Relaxed structures from a DFT study of the aqueous oxidation of the Si-Ge bond of Si(GeH3)(OH)2-GeH3 (a cluster model of SiGe) by Cl2; 3 further explicit waters, one-step oxidation

They can include metastable forms and fragments. Learned potentials proposed many of the starting structures.

The reactants' complex (2 Cl, 2 Ge, 14 H, 5 O and 1 Si atoms, singlet), relaxed in B3LYP-D4 in a continuum of water:
24
pbc="F F F"
O 0.434 -1.114 -0.243
Si 0.653 0.533 -0.2
O -0.729 1.298 0.324
Ge 1.081 1.169 -2.468
Ge 2.369 1.11 1.366
Cl -1.489 0.528 2.584
Cl -2.081 -0.142 4.452
O -2.861 0.724 -1.152
O -1.916 -1.814 -1.549
O 0.793 -2.406 2.08
H 0.528 -1.618 0.613
H -1.556 1.156 -0.226
H 2.367 0.502 -2.999
H 1.251 2.698 -2.588
H -0.09 0.746 -3.382
H 3.748 0.669 0.833
H 2.14 0.414 2.726
H 2.411 2.633 1.604
H -2.871 1.217 -1.987
H -2.607 -0.202 -1.399
H -1.702 -2.041 -2.467
H -1.044 -1.667 -1.113
H 1.21 -1.757 2.671
H -0.04 -2.637 2.521

The products' complex (2 Cl, 2 Ge, 14 H, 5 O and 1 Si atoms, singlet), relaxed in B3LYP-D4 in a continuum of water:
24
pbc="F F F"
O -0.536 0.796 -0.843
Si -0.241 -0.751 -1.381
O 1.018 -1.162 -0.388
Ge 0.31 -0.824 -3.694
Ge -1.686 -0.1 2.624
Cl -2.596 -2.155 1.777
Cl -0.621 2.23 3.525
O 0.812 2.208 0.903
O 2.651 0.505 1.065
O -1.537 -1.722 -1.161
H -1.257 1.297 -1.257
H 2.188 -0.174 0.518
H 0.647 -2.267 -4.115
H -0.874 -0.325 -4.545
H 1.532 0.072 -3.97
H -2.203 -0.292 4.044
H -2.467 0.788 1.665
H -0.245 -0.464 2.299
H 1.363 -2.068 -0.435
H 0.323 2.246 1.789
H 0.223 1.717 0.246
H 3.454 0.74 0.572
H -1.897 -1.872 -0.256
H 1.64 1.575 1.02
